Relaxed structures from a DFT study of CH3CCHC(CH2)O adsorbed on Al-terminated θ-CuAl2(001)

They can include metastable forms and reference structures, such as a clean host or a free molecule. Learned potentials proposed many of the starting structures, and made any amorphous part.

A slab (Al64C5Cu24H6O), relaxed in rev-vdW-DF2 with the first 48 atoms held:
100
Lattice="12.0884 0 0 0 12.0884 0 0 0 25" pbc="T T F"
Al 3.979 0.957 6
Al 10.023 0.957 6
Al 0.957 2.065 6
Al 7.001 2.065 6
Al 5.088 3.979 6
Al 11.132 3.979 6
Al 2.065 5.088 6
Al 8.11 5.088 6
Al 3.979 7.001 6
Al 10.023 7.001 6
Al 0.957 8.11 6
Al 7.001 8.11 6
Al 5.088 10.023 6
Al 11.132 10.023 6
Al 2.065 11.132 6
Al 8.11 11.132 6
Cu 0 0 7.218
Cu 6.044 0 7.218
Cu 3.022 3.022 7.218
Cu 9.066 3.022 7.218
Cu 0 6.044 7.218
Cu 6.044 6.044 7.218
Cu 3.022 9.066 7.218
Cu 9.066 9.066 7.218
Al 2.065 0.957 8.435
Al 8.11 0.957 8.435
Al 5.088 2.065 8.435
Al 11.132 2.065 8.435
Al 0.957 3.979 8.435
Al 7.001 3.979 8.435
Al 3.979 5.088 8.435
Al 10.023 5.088 8.435
Al 2.065 7.001 8.435
Al 8.11 7.001 8.435
Al 5.088 8.11 8.435
Al 11.132 8.11 8.435
Al 0.957 10.023 8.435
Al 7.001 10.023 8.435
Al 3.979 11.132 8.435
Al 10.023 11.132 8.435
Cu 0 0 9.653
Cu 6.044 0 9.653
Cu 3.022 3.022 9.653
Cu 9.066 3.022 9.653
Cu 0 6.044 9.653
Cu 6.044 6.044 9.653
Cu 3.022 9.066 9.653
Cu 9.066 9.066 9.653
Al 10.007 0.926 10.807
Al 0.985 2.062 10.838
Al 6.988 2.089 10.806
Al 11.172 3.971 10.831
Al 2.068 5.093 10.791
Al 8.121 5.114 10.8
Al 3.94 7.01 10.801
Al 10.034 7.008 10.842
Al 0.954 8.102 10.843
Al 6.957 8.142 10.773
Al 11.15 10.009 10.788
Al 8.098 11.121 10.846
Al 3.974 0.945 10.853
Al 5.068 4.009 10.869
Al 5.038 10.045 10.871
Al 2.079 11.163 10.851
Cu 2.958 9.084 12.011
Cu 0.013 0.004 12.104
Cu 9.088 3.023 12.112
Cu 9.058 9.054 12.131
Cu 3.051 3.001 12.176
Cu 0.032 6.07 12.173
Cu 5.968 6.104 12.157
Cu 6.04 12.073 12.169
Al 3.722 5.311 13.049
Al 6.9 9.819 13.041
Al 8.189 0.909 13.085
Al 11.185 2.1 13.091
Al 5.243 2.173 13.068
Al 0.964 3.967 13.134
Al 7.05 4.054 13.135
Al 9.984 5.127 13.088
Al 8.104 6.966 13.088
Al 11.211 8.247 13.063
Al 10.042 11.124 13.124
Al 2.073 0.918 13.177
Al 0.982 10.108 13.223
Al 4.839 8.104 13.329
Al 4.224 10.892 13.438
Al 1.877 7.274 13.477
C 2.877 11.84 14.609
O 4.036 9.327 14.757
C 2.07 10.615 15.024
C 2.758 9.365 15.189
H 4.049 1.387 15.52
C 2.127 8.103 15.47
H 1.228 10.759 15.724
C 3.453 0.505 15.82
H 2.79 7.368 15.944
H 1.157 8.181 15.975
H 4.108 11.95 16.435
H 2.651 0.876 16.484

A slab (Al64C5Cu24H6O), relaxed in rev-vdW-DF2 with the first 48 atoms held:
100
Lattice="12.0884 0 0 0 12.0884 0 0 0 25" pbc="T T F"
Al 3.979 0.957 6
Al 10.023 0.957 6
Al 0.957 2.065 6
Al 7.001 2.065 6
Al 5.088 3.979 6
Al 11.132 3.979 6
Al 2.065 5.088 6
Al 8.11 5.088 6
Al 3.979 7.001 6
Al 10.023 7.001 6
Al 0.957 8.11 6
Al 7.001 8.11 6
Al 5.088 10.023 6
Al 11.132 10.023 6
Al 2.065 11.132 6
Al 8.11 11.132 6
Cu 0 0 7.218
Cu 6.044 0 7.218
Cu 3.022 3.022 7.218
Cu 9.066 3.022 7.218
Cu 0 6.044 7.218
Cu 6.044 6.044 7.218
Cu 3.022 9.066 7.218
Cu 9.066 9.066 7.218
Al 2.065 0.957 8.435
Al 8.11 0.957 8.435
Al 5.088 2.065 8.435
Al 11.132 2.065 8.435
Al 0.957 3.979 8.435
Al 7.001 3.979 8.435
Al 3.979 5.088 8.435
Al 10.023 5.088 8.435
Al 2.065 7.001 8.435
Al 8.11 7.001 8.435
Al 5.088 8.11 8.435
Al 11.132 8.11 8.435
Al 0.957 10.023 8.435
Al 7.001 10.023 8.435
Al 3.979 11.132 8.435
Al 10.023 11.132 8.435
Cu 0 0 9.653
Cu 6.044 0 9.653
Cu 3.022 3.022 9.653
Cu 9.066 3.022 9.653
Cu 0 6.044 9.653
Cu 6.044 6.044 9.653
Cu 3.022 9.066 9.653
Cu 9.066 9.066 9.653
Al 3.967 0.959 10.822
Al 9.995 0.964 10.834
Al 0.926 2.072 10.778
Al 5.097 3.967 10.776
Al 11.131 3.957 10.764
Al 2.078 5.088 10.834
Al 3.986 6.981 10.819
Al 0.945 8.148 10.809
Al 5.127 10.013 10.827
Al 8.111 11.136 10.795
Al 2.058 11.154 10.807
Al 6.996 2.068 10.869
Al 8.124 5.09 10.862
Al 10.018 6.976 10.86
Al 7.039 8.096 10.861
Al 11.103 10.058 10.875
Cu 9.032 3.003 12.026
Cu 2.965 3.018 12.12
Cu 6.073 6.049 12.12
Cu 0.052 6.07 12.116
Cu 3.041 9.069 12.118
Cu 6.037 0.035 12.157
Cu 11.984 0.087 12.191
Cu 9.08 9.01 12.199
Al 5.092 2.195 13.047
Al 0.792 3.796 13.014
Al 2.037 0.932 13.109
Al 4.039 5.035 13.147
Al 2.197 6.926 13.077
Al 5.161 8.169 13.099
Al 11.283 8.213 13.08
Al 0.992 10.107 13.144
Al 3.917 11.18 13.083
Al 9.77 11.307 13.068
Al 6.994 4.014 13.218
Al 10.252 4.93 13.158
Al 8.175 6.848 13.208
Al 7.013 10.055 13.155
Al 7.903 1.111 13.465
Al 10.829 2.076 13.457
C 9.034 5.534 14.624
C 8.133 4.343 14.936
O 7.825 1.98 15.103
C 8.669 3.004 15.222
C 10.046 2.669 15.418
H 7.273 4.546 15.61
H 10.197 7.154 15.565
H 10.7 3.473 15.77
C 9.565 6.292 15.845
H 10.173 1.728 15.969
H 10.176 5.641 16.497
H 8.743 6.683 16.472

A slab (Al64C5Cu24H6O), relaxed in rev-vdW-DF2 with the first 48 atoms held:
100
Lattice="12.0884 0 0 0 12.0884 0 0 0 25" pbc="T T F"
Al 3.979 0.957 6
Al 10.023 0.957 6
Al 0.957 2.065 6
Al 7.001 2.065 6
Al 5.088 3.979 6
Al 11.132 3.979 6
Al 2.065 5.088 6
Al 8.11 5.088 6
Al 3.979 7.001 6
Al 10.023 7.001 6
Al 0.957 8.11 6
Al 7.001 8.11 6
Al 5.088 10.023 6
Al 11.132 10.023 6
Al 2.065 11.132 6
Al 8.11 11.132 6
Cu 0 0 7.218
Cu 6.044 0 7.218
Cu 3.022 3.022 7.218
Cu 9.066 3.022 7.218
Cu 0 6.044 7.218
Cu 6.044 6.044 7.218
Cu 3.022 9.066 7.218
Cu 9.066 9.066 7.218
Al 2.065 0.957 8.435
Al 8.11 0.957 8.435
Al 5.088 2.065 8.435
Al 11.132 2.065 8.435
Al 0.957 3.979 8.435
Al 7.001 3.979 8.435
Al 3.979 5.088 8.435
Al 10.023 5.088 8.435
Al 2.065 7.001 8.435
Al 8.11 7.001 8.435
Al 5.088 8.11 8.435
Al 11.132 8.11 8.435
Al 0.957 10.023 8.435
Al 7.001 10.023 8.435
Al 3.979 11.132 8.435
Al 10.023 11.132 8.435
Cu 0 0 9.653
Cu 6.044 0 9.653
Cu 3.022 3.022 9.653
Cu 9.066 3.022 9.653
Cu 0 6.044 9.653
Cu 6.044 6.044 9.653
Cu 3.022 9.066 9.653
Cu 9.066 9.066 9.653
Al 2.114 5.136 10.746
Al 3.963 0.936 10.807
Al 0.934 2.069 10.821
Al 7 2.084 10.808
Al 5.1 3.962 10.812
Al 11.135 3.956 10.822
Al 8.109 5.083 10.825
Al 3.987 7.009 10.831
Al 10.003 6.985 10.808
Al 0.94 8.121 10.813
Al 6.986 8.119 10.81
Al 5.097 10.008 10.81
Al 11.151 10.023 10.808
Al 2.061 11.131 10.825
Al 8.162 11.185 10.777
Al 10.088 1.022 10.919
Cu 3.017 2.999 12.117
Cu 6.029 6.038 12.127
Cu 12.066 6.037 12.118
Cu 3.016 9.051 12.126
Cu 9.06 9.053 12.098
Cu 6.031 12.082 12.097
Cu 12.07 0.045 12.186
Cu 9.111 3.004 12.185
Al 0.931 3.951 12.92
Al 2.16 0.85 13.064
Al 8.083 0.889 13.064
Al 5.122 2.082 13.098
Al 6.97 3.946 13.111
Al 3.932 5.101 13.093
Al 9.916 5.181 13.064
Al 2.079 6.954 13.094
Al 8.078 7.022 13.13
Al 11.149 8.144 13.098
Al 5.137 8.159 13.097
Al 0.924 9.992 13.111
Al 6.995 10.017 13.079
Al 4 11.099 13.13
Al 9.955 11.107 13.064
Al 10.792 1.731 13.696
O 0.045 3.055 14.246
C 0.186 3.181 15.628
H 1.718 4.677 15.564
C 10.537 1.477 15.665
H 8.554 0.76 16.129
H 9.783 11.596 16.13
C 1.07 4.039 16.168
C 11.376 2.295 16.343
C 9.607 0.564 16.401
H 1.152 4.11 17.251
H 11.423 2.335 17.439
H 9.702 0.656 17.495

A slab (Al64C5Cu24H6O), relaxed in rev-vdW-DF2 with the first 48 atoms held:
100
Lattice="12.0884 0 0 0 12.0884 0 0 0 25" pbc="T T F"
Al 3.979 0.957 6
Al 10.023 0.957 6
Al 0.957 2.065 6
Al 7.001 2.065 6
Al 5.088 3.979 6
Al 11.132 3.979 6
Al 2.065 5.088 6
Al 8.11 5.088 6
Al 3.979 7.001 6
Al 10.023 7.001 6
Al 0.957 8.11 6
Al 7.001 8.11 6
Al 5.088 10.023 6
Al 11.132 10.023 6
Al 2.065 11.132 6
Al 8.11 11.132 6
Cu 0 0 7.218
Cu 6.044 0 7.218
Cu 3.022 3.022 7.218
Cu 9.066 3.022 7.218
Cu 0 6.044 7.218
Cu 6.044 6.044 7.218
Cu 3.022 9.066 7.218
Cu 9.066 9.066 7.218
Al 2.065 0.957 8.435
Al 8.11 0.957 8.435
Al 5.088 2.065 8.435
Al 11.132 2.065 8.435
Al 0.957 3.979 8.435
Al 7.001 3.979 8.435
Al 3.979 5.088 8.435
Al 10.023 5.088 8.435
Al 2.065 7.001 8.435
Al 8.11 7.001 8.435
Al 5.088 8.11 8.435
Al 11.132 8.11 8.435
Al 0.957 10.023 8.435
Al 7.001 10.023 8.435
Al 3.979 11.132 8.435
Al 10.023 11.132 8.435
Cu 0 0 9.653
Cu 6.044 0 9.653
Cu 3.022 3.022 9.653
Cu 9.066 3.022 9.653
Cu 0 6.044 9.653
Cu 6.044 6.044 9.653
Cu 3.022 9.066 9.653
Cu 9.066 9.066 9.653
Al 8.157 5.131 10.742
Al 3.988 0.954 10.842
Al 10.006 0.952 10.822
Al 0.946 2.087 10.809
Al 6.978 2.113 10.805
Al 11.137 3.989 10.847
Al 2.087 5.093 10.762
Al 4.004 6.98 10.843
Al 10.028 7.027 10.789
Al 6.993 8.121 10.84
Al 5.085 10.015 10.794
Al 11.138 9.999 10.822
Al 2.089 11.123 10.819
Al 5.071 4.032 10.889
Al 0.968 8.092 10.862
Al 8.086 11.139 10.862
Cu 6.109 6.051 12.016
Cu 3.044 3.028 12.098
Cu 9.076 3.047 12.146
Cu 0.005 6.047 12.139
Cu 0.019 12.082 12.117
Cu 6.031 0.056 12.183
Cu 3.046 8.976 12.186
Cu 9.006 9.077 12.156
Al 9.909 5.294 13.025
Al 2.224 6.709 13.035
Al 2.124 0.928 13.092
Al 8.17 0.938 13.111
Al 11.212 2.112 13.097
Al 5.26 2.3 13.063
Al 0.995 3.97 13.13
Al 11.098 8.131 13.137
Al 6.742 9.882 13.05
Al 0.911 9.961 13.095
Al 3.945 11.109 13.139
Al 10.014 11.164 13.112
Al 7.266 4.269 13.24
Al 7.987 7.166 13.421
Al 5.015 7.859 13.374
Al 4.2 4.979 13.586
C 5.33 3.674 14.684
O 5.091 6.461 14.781
C 6.463 4.567 15.158
C 6.269 5.983 15.236
H 3.915 2.184 15.499
C 7.325 6.931 15.458
C 4.754 2.824 15.828
H 6.997 7.905 15.835
H 7.207 4.162 15.863
H 8.189 6.528 16.001
H 5.515 2.161 16.278
H 4.374 3.478 16.635
